Relaxed structures from a DFT study of the (31-42) twin boundary in WC-type TaN

They can include metastable forms and reference structures, such as a clean host or a free molecule. Learned potentials proposed many of the starting structures, and made any amorphous part.

One form of the boundary (38 N and 38 Ta atoms), relaxed in r2SCAN:
76
Lattice="5.8473 0 0 2.8464 5.8145 0 0 0 25.2901" pbc="T T T"
N 5.237 5.062 0.137
Ta 2.366 1.437 0.565
N 6.027 1.076 0.769
Ta 5.996 3.263 1.197
N 3.811 2.907 1.399
Ta 3.794 5.083 1.828
N 7.449 4.726 2.035
Ta 4.588 1.089 2.456
N 2.405 0.741 2.683
Ta 2.357 2.952 3.105
N 6.009 2.556 3.295
Ta 5.99 4.753 3.771
N 3.809 4.382 3.915
Ta 0.978 0.747 4.393
N 4.69 0.396 4.463
Ta 4.512 2.498 4.986
N 2.417 2.434 5.158
N 6.051 3.792 5.714
Ta 2.287 4.547 5.726
Ta 6.776 2.143 6.806
Ta 5.099 5.171 6.852
N 7.076 5.668 7.207
N 3.63 3.785 7.627
Ta 3.525 1.568 8.124
N 5.647 1.853 8.479
Ta 8.502 5.477 8.725
N 2.05 0.078 8.976
Ta 4.948 3.703 9.384
N 7.101 4.091 9.714
Ta 1.27 1.892 10.006
N 3.464 2.256 10.23
Ta 3.486 0.051 10.671
N 5.678 0.405 10.869
Ta 2.693 4.043 11.302
N 4.884 4.402 11.511
Ta 4.912 2.215 11.932
N 7.099 2.575 12.153
Ta 1.272 0.392 12.563
N 3.457 0.753 12.782
Ta 6.328 4.378 13.21
N 2.667 4.738 13.414
Ta 2.698 2.551 13.842
N 4.883 2.908 14.044
Ta 4.899 0.732 14.473
N 1.245 1.088 14.68
Ta 4.105 4.725 15.101
N 6.289 5.073 15.328
Ta 6.336 2.862 15.75
N 2.684 3.259 15.94
Ta 2.704 1.061 16.416
N 4.885 1.432 16.56
Ta 7.716 5.068 17.038
N 4.004 5.418 17.108
Ta 4.181 3.316 17.631
N 6.277 3.381 17.803
Ta 6.407 1.267 18.371
N 2.643 2.022 18.359
Ta 3.594 0.643 19.497
Ta 1.918 3.671 19.451
N 1.617 0.147 19.852
N 5.064 2.03 20.272
Ta 5.169 4.247 20.77
N 3.047 3.962 21.124
Ta 0.192 0.337 21.371
N 6.644 5.737 21.621
Ta 3.745 2.112 22.029
N 1.592 1.723 22.359
Ta 7.424 3.923 22.651
N 5.23 3.559 22.875
Ta 5.207 5.764 23.316
N 3.016 5.41 23.514
Ta 6.001 1.772 23.947
N 3.81 1.413 24.156
Ta 3.782 3.599 24.577
N 1.595 3.24 24.798
Ta 7.422 5.422 25.208

One form of the boundary (40 N and 40 Ta atoms), relaxed in r2SCAN:
80
Lattice="5.8473 0 0 2.8464 5.8145 0 0 0 26.6548" pbc="T T T"
N 6.002 3.294 0.116
Ta 5.979 5.484 0.545
N 3.796 5.123 0.747
Ta 0.92 1.498 1.176
N 4.577 1.14 1.381
Ta 4.558 3.316 1.812
N 2.366 2.954 2.01
Ta 8.193 5.132 2.42
N 6.002 4.787 2.664
Ta 3.127 1.168 3.101
N 0.96 0.791 3.258
Ta 6.773 3.001 3.742
N 4.561 2.651 3.943
N 2.418 4.458 4.433
Ta 4.546 4.817 4.364
Ta 5.33 0.805 4.884
N 3.146 0.539 5.224
Ta 3.004 2.663 5.663
N 6.796 2.187 5.752
N 4.272 4.21 6.346
Ta 1.435 0.412 6.917
Ta 5.779 3.346 7.207
Ta 7.149 5.737 7.196
N 3.223 1.597 7.732
N 2.879 5.479 8.436
Ta 2.706 3.255 8.753
N 4.841 3.526 9.117
Ta 4.952 1.424 9.447
N 1.258 1.889 9.752
Ta 4.201 5.465 10.036
N 3.49 0.056 10.367
Ta 6.343 3.661 10.66
N 2.694 4.018 10.877
Ta 2.719 1.82 11.336
N 4.9 2.17 11.559
Ta 7.775 5.809 11.963
N 1.275 0.352 12.172
Ta 4.142 3.984 12.59
N 6.33 4.341 12.804
Ta 6.35 2.16 13.227
N 2.692 2.52 13.443
Ta 2.715 0.33 13.872
N 4.897 0.691 14.074
Ta 7.774 4.317 14.503
N 4.117 4.674 14.709
Ta 4.136 2.499 15.139
N 6.328 2.86 15.337
Ta 0.501 0.682 15.748
N 2.691 1.028 15.991
Ta 5.567 4.647 16.428
N 7.734 5.023 16.585
Ta 1.921 2.813 17.069
N 4.133 3.164 17.27
Ta 4.148 0.997 17.692
N 6.276 1.357 17.76
Ta 3.364 5.01 18.211
N 5.548 5.275 18.551
Ta 5.69 3.152 18.991
N 1.898 3.628 19.079
N 4.421 1.604 19.673
Ta 7.259 5.402 20.244
Ta 1.545 0.078 20.523
Ta 2.915 2.468 20.534
N 5.471 4.217 21.059
N 5.815 0.336 21.764
Ta 5.987 2.56 22.081
N 3.853 2.289 22.444
Ta 3.742 4.391 22.775
N 7.435 3.925 23.079
Ta 4.493 0.349 23.363
N 5.203 5.759 23.694
Ta 2.351 2.153 23.987
N 6 1.797 24.205
Ta 5.975 3.995 24.663
N 3.794 3.645 24.887
Ta 0.918 0.006 25.29
N 7.418 5.463 25.499
Ta 4.551 1.83 25.918
N 2.364 1.473 26.132
Ta 2.343 3.654 26.555

One form of the boundary (38 N and 38 Ta atoms), relaxed in r2SCAN:
76
Lattice="5.8473 0 0 2.8464 5.8145 0 0 0 25.3863" pbc="T T T"
N 7.105 3.134 0.087
Ta 7.086 5.312 0.514
N 4.895 4.949 0.713
Ta 2.029 1.311 1.122
N 5.686 0.967 1.365
Ta 5.656 3.162 1.804
N 3.489 2.786 1.962
Ta 3.455 4.996 2.444
N 7.089 4.645 2.645
N 2.101 0.638 3.135
Ta 4.229 0.998 3.067
Ta 2.012 2.8 3.586
N 5.675 2.535 3.926
Ta 5.532 4.658 4.366
N 3.477 4.182 4.455
N 3.956 0.391 5.048
Ta 3.964 2.407 5.619
Ta 0.985 1.918 5.898
Ta 8.308 5.342 5.91
N 5.753 3.592 6.435
N 2.562 1.659 7.139
Ta 5.235 5.25 7.456
N 7.37 5.521 7.819
Ta 7.481 3.419 8.15
N 3.787 3.884 8.454
Ta 3.883 1.647 8.738
N 6.019 2.051 9.071
Ta 3.024 5.656 9.362
N 2.376 0.198 9.579
Ta 5.246 3.815 10.039
N 7.43 4.164 10.262
Ta 1.612 1.989 10.666
N 3.803 2.349 10.875
Ta 3.826 0.166 11.288
N 6.013 0.52 11.507
Ta 3.032 4.153 11.934
N 5.215 4.514 12.14
Ta 5.243 2.322 12.578
N 1.589 2.68 12.78
Ta 1.608 0.503 13.207
N 3.799 0.865 13.406
Ta 6.665 4.503 13.815
N 3.008 4.847 14.058
Ta 3.037 2.652 14.497
N 5.204 3.029 14.655
Ta 5.239 0.818 15.137
N 1.604 1.169 15.339
Ta 4.465 4.817 15.76
N 6.593 5.176 15.828
Ta 6.682 3.015 16.279
N 3.018 3.28 16.62
Ta 3.161 1.156 17.06
N 5.216 1.633 17.148
N 4.738 5.424 17.741
Ta 4.73 3.407 18.312
Ta 0.385 0.473 18.603
Ta 7.709 3.897 18.591
N 2.94 2.222 19.128
N 6.132 4.156 19.832
Ta 3.459 0.564 20.15
N 1.324 0.294 20.512
Ta 1.213 2.395 20.844
N 4.906 1.93 21.147
Ta 4.811 4.168 21.431
N 2.675 3.763 21.764
Ta 5.669 0.158 22.056
N 6.317 5.617 22.272
Ta 3.447 2 22.732
N 1.263 1.651 22.955
Ta 7.082 3.826 23.36
N 4.89 3.466 23.568
Ta 4.868 5.648 23.981
N 2.681 5.295 24.2
Ta 5.662 1.661 24.628
N 3.479 1.3 24.833
Ta 3.451 3.493 25.271

One form of the boundary (38 N and 38 Ta atoms), relaxed in r2SCAN:
76
Lattice="5.8473 0 0 2.8464 5.8145 0 0 0 25.4215" pbc="T T T"
Ta 1.656 0.302 0.049
N 8.165 5.76 0.27
Ta 5.28 2.137 0.695
N 3.088 1.761 0.883
Ta 3.077 3.95 1.328
N 6.739 3.595 1.536
N 4.597 5.427 2.049
Ta 6.724 5.81 1.971
Ta 1.591 1.711 2.64
N 5.278 1.538 2.803
N 3.191 3.039 3.245
Ta 5.254 3.648 3.189
N 6.512 5.319 3.974
Ta 2.328 4.369 4.426
N 1.656 0.885 4.608
Ta 3.778 1.586 4.638
Ta 5.061 5.09 5.625
Ta 6.59 2.243 5.735
N 2.742 2.837 6.038
N 5.096 0.948 6.521
Ta 7.888 4.498 7.104
N 4.136 4.784 7.427
Ta 4.163 2.605 7.643
N 6.398 3.023 7.883
Ta 0.606 0.844 8.296
N 2.758 1.239 8.626
Ta 5.609 4.851 8.931
N 7.803 5.228 9.177
Ta 1.987 3.007 9.598
N 4.178 3.361 9.794
Ta 4.197 1.19 10.225
N 6.386 1.547 10.43
Ta 3.413 5.175 10.857
N 5.596 5.533 11.069
Ta 5.621 3.35 11.49
N 1.962 3.708 11.701
Ta 1.976 1.527 12.136
N 4.174 1.885 12.33
Ta 7.037 5.512 12.76
N 0.528 0.055 12.981
Ta 3.413 3.678 13.405
N 5.606 4.053 13.594
Ta 5.616 1.865 14.038
N 1.955 2.22 14.247
Ta 1.969 0.004 14.682
N 4.097 0.388 14.759
Ta 7.103 4.104 15.351
N 3.416 4.276 15.514
Ta 3.44 2.166 15.9
N 5.503 2.776 15.956
N 2.181 0.495 16.685
Ta 6.365 1.446 17.137
Ta 4.915 4.228 17.348
N 7.038 4.929 17.319
Ta 3.632 0.725 18.336
Ta 2.103 3.572 18.445
N 5.951 2.977 18.749
N 3.598 4.867 19.232
Ta 0.806 1.316 19.815
N 4.557 1.03 20.138
Ta 4.531 3.21 20.354
N 2.295 2.791 20.594
Ta 8.088 4.971 21.006
N 5.936 4.576 21.337
Ta 3.085 0.963 21.642
N 0.891 0.587 21.888
Ta 6.707 2.807 22.308
N 4.516 2.453 22.505
Ta 4.497 4.625 22.936
N 2.307 4.268 23.141
Ta 5.28 0.639 23.568
N 3.097 0.282 23.78
Ta 3.073 2.465 24.2
N 6.731 2.106 24.411
Ta 6.718 4.288 24.847
N 4.52 3.929 25.04

One form of the boundary (38 N and 38 Ta atoms), relaxed in r2SCAN:
76
Lattice="5.8473 0 0 2.8464 5.8145 0 0 0 25.2736" pbc="T T T"
N 2.606 4.02 0.12
Ta 5.583 0.388 0.539
N 3.394 0.028 0.753
Ta 3.366 2.217 1.182
N 1.191 1.859 1.385
Ta 7.011 4.034 1.807
N 4.81 3.688 2.026
Ta 1.946 0.054 2.455
N 8.471 5.499 2.647
Ta 5.586 1.882 3.056
N 3.377 1.528 3.288
Ta 3.372 3.704 3.78
N 7.059 3.366 3.965
Ta 6.968 5.531 4.263
N 4.897 5.198 4.503
N 5.548 1.257 5.001
Ta 1.914 1.444 5.219
Ta 5.516 3.312 5.537
N 3.479 2.968 5.759
Ta 4.823 0.538 6.792
N 1.098 0.745 7.166
Ta 3.751 4.33 7.386
N 6.052 4.779 7.693
Ta 6.241 2.562 8.114
N 2.487 2.983 8.447
Ta 2.48 0.717 8.719
N 4.678 1.136 8.923
Ta 7.537 4.75 9.363
N 3.882 5.106 9.6
Ta 3.909 2.924 10.003
N 6.092 3.296 10.236
Ta 6.119 1.097 10.639
N 2.462 1.453 10.852
Ta 5.324 5.085 11.279
N 7.515 5.448 11.487
Ta 1.687 3.262 11.91
N 3.876 3.62 12.124
Ta 3.905 1.434 12.546
N 6.088 1.794 12.756
Ta 3.111 5.426 13.175
N 5.3 5.787 13.39
Ta 5.328 3.597 13.819
N 7.503 3.956 14.022
Ta 1.683 1.781 14.444
N 3.884 2.126 14.663
Ta 6.748 5.76 15.092
N 0.223 0.315 15.283
Ta 3.108 3.932 15.693
N 5.316 4.287 15.925
Ta 5.322 2.111 16.417
N 1.635 2.449 16.602
Ta 1.726 0.283 16.9
N 3.797 0.616 17.14
N 3.146 4.557 17.638
Ta 6.779 4.371 17.856
Ta 3.178 2.502 18.174
N 5.214 2.846 18.396
Ta 3.871 5.276 19.429
N 7.596 5.07 19.803
Ta 4.942 1.484 20.023
N 2.641 1.035 20.33
Ta 2.453 3.252 20.75
N 6.207 2.832 21.084
Ta 6.214 5.097 21.356
N 4.015 4.678 21.559
Ta 1.157 1.065 22
N 4.811 0.709 22.237
Ta 4.784 2.89 22.64
N 2.602 2.518 22.873
Ta 2.575 4.717 23.276
N 6.232 4.362 23.489
Ta 3.369 0.729 23.915
N 1.179 0.366 24.124
Ta 7.007 2.552 24.547
N 4.818 2.194 24.761
Ta 4.788 4.38 25.183

The cleaved cell (38 N and 38 Ta atoms, net moment 1.1 μB), relaxed in r2SCAN:
76
Lattice="5.8473 0 0 2.8464 5.8145 0 0 0 38.3863" pbc="T T F"
N 6.549 5.732 6.869
N 3.411 3.53 7.132
Ta 5.301 4.286 7.327
Ta 3.524 1.675 7.862
Ta 8.042 4.845 8.02
N 6.342 3.569 8.767
Ta 6.059 1.38 9.211
N 2.371 1.623 9.505
Ta 5.218 5.274 9.883
N 7.502 5.698 10.079
Ta 7.542 3.516 10.51
N 3.848 3.932 10.8
Ta 3.857 1.709 11.081
N 6.035 2.063 11.332
Ta 3.065 5.693 11.776
N 2.411 0.245 12.002
Ta 5.275 3.864 12.411
N 7.472 4.225 12.62
Ta 1.652 2.037 13.044
N 3.833 2.398 13.254
Ta 3.855 0.22 13.669
N 6.043 0.575 13.887
Ta 3.067 4.202 14.317
N 5.249 4.561 14.519
Ta 5.278 2.373 14.95
N 1.623 2.731 15.155
Ta 1.641 0.554 15.586
N 3.833 0.916 15.784
Ta 6.698 4.553 16.194
N 3.042 4.898 16.437
Ta 3.071 2.703 16.875
N 5.237 3.079 17.032
Ta 5.272 0.869 17.515
N 1.637 1.219 17.717
Ta 4.498 4.867 18.139
N 6.626 5.227 18.207
Ta 6.716 3.066 18.656
N 3.053 3.331 18.998
Ta 3.194 1.207 19.438
N 5.249 1.685 19.526
N 4.77 5.474 20.119
Ta 4.76 3.457 20.693
Ta 0.42 0.528 20.98
Ta 7.739 3.95 20.968
N 2.968 2.277 21.508
N 6.164 4.212 22.213
Ta 3.49 0.623 22.53
N 1.352 0.351 22.891
Ta 1.241 2.453 23.22
N 4.932 1.991 23.528
Ta 4.84 4.227 23.808
N 2.703 3.821 24.146
Ta 5.698 0.217 24.436
N 6.345 5.673 24.657
Ta 3.476 2.059 25.113
N 1.293 1.705 25.336
Ta 7.11 3.883 25.739
N 4.921 3.525 25.952
Ta 4.898 5.705 26.362
N 2.713 5.353 26.581
Ta 5.689 1.713 26.999
N 3.502 1.362 27.214
Ta 3.485 3.553 27.656
N 7.134 3.184 27.846
Ta 7.128 5.366 28.282
N 4.936 5.02 28.503
Ta 2.067 1.388 28.9
N 5.703 0.994 29.111
Ta 5.659 3.214 29.532
N 3.506 2.858 29.747
Ta 3.5 5.039 30.241
N 7.244 4.68 30.365
Ta 4.248 1.002 30.762
N 2.153 0.811 30.982
Ta 1.684 2.739 31.387
N 5.652 2.411 31.517

The cleaved cell (38 N and 38 Ta atoms), relaxed in r2SCAN with forces of up to 0.23 eV/Å left:
76
Lattice="5.8473 0 0 2.8464 5.8145 0 0 0 38.3863" pbc="T T F"
Ta 1.674 3.322 6.926
N 3.66 3.772 7.207
Ta 3.777 1.633 7.502
N 5.991 2.048 7.681
Ta 3.037 5.617 8.049
N 2.373 0.231 8.34
Ta 5.2 3.838 8.673
N 7.428 4.162 8.905
Ta 1.57 1.97 9.375
N 3.785 2.319 9.543
Ta 3.8 0.14 9.975
N 5.982 0.502 10.189
Ta 3.012 4.138 10.61
N 5.193 4.493 10.809
Ta 5.218 2.306 11.252
N 1.565 2.665 11.463
Ta 1.581 0.485 11.893
N 3.775 0.851 12.086
Ta 6.641 4.485 12.495
N 2.983 4.83 12.739
Ta 3.014 2.637 13.177
N 5.179 3.012 13.332
Ta 5.216 0.803 13.818
N 1.581 1.154 14.018
Ta 4.442 4.801 14.44
N 6.569 5.161 14.506
Ta 6.66 3 14.959
N 2.996 3.265 15.298
Ta 3.136 1.141 15.738
N 5.192 1.618 15.828
N 4.715 5.408 16.421
Ta 4.707 3.392 16.992
Ta 0.362 0.457 17.282
Ta 7.685 3.878 17.272
N 2.919 2.205 17.806
N 6.108 4.14 18.512
Ta 3.434 0.548 18.829
N 1.298 0.279 19.191
Ta 1.187 2.38 19.523
N 4.881 1.916 19.827
Ta 4.785 4.153 20.11
N 2.649 3.749 20.443
Ta 5.644 0.144 20.736
N 6.292 5.602 20.953
Ta 3.421 1.985 21.411
N 1.238 1.636 21.635
Ta 7.057 3.811 22.038
N 4.866 3.452 22.247
Ta 4.844 5.636 22.664
N 2.656 5.28 22.879
Ta 5.637 1.647 23.308
N 3.451 1.285 23.516
Ta 3.422 3.475 23.948
N 7.087 3.119 24.152
Ta 7.064 5.3 24.581
N 4.874 4.944 24.778
Ta 2.012 1.306 25.207
N 5.667 0.953 25.433
Ta 5.626 3.149 25.843
N 3.434 2.769 26.048
Ta 3.429 4.971 26.489
N 7.094 4.602 26.71
N 2.097 0.625 27.232
Ta 4.23 0.998 27.151
Ta 1.938 2.734 27.785
N 5.621 2.553 27.887
Ta 5.59 4.628 28.346
N 3.521 4.155 28.422
N 4.094 0.385 29.212
Ta 4.064 2.489 29.69
Ta 2.838 5.355 29.862
N 5.231 3.933 30.451
Ta 7.238 2.929 30.763
Ta 5.978 5.778 30.936
N 2.918 1.855 31.377
N 7.639 4.751 31.46
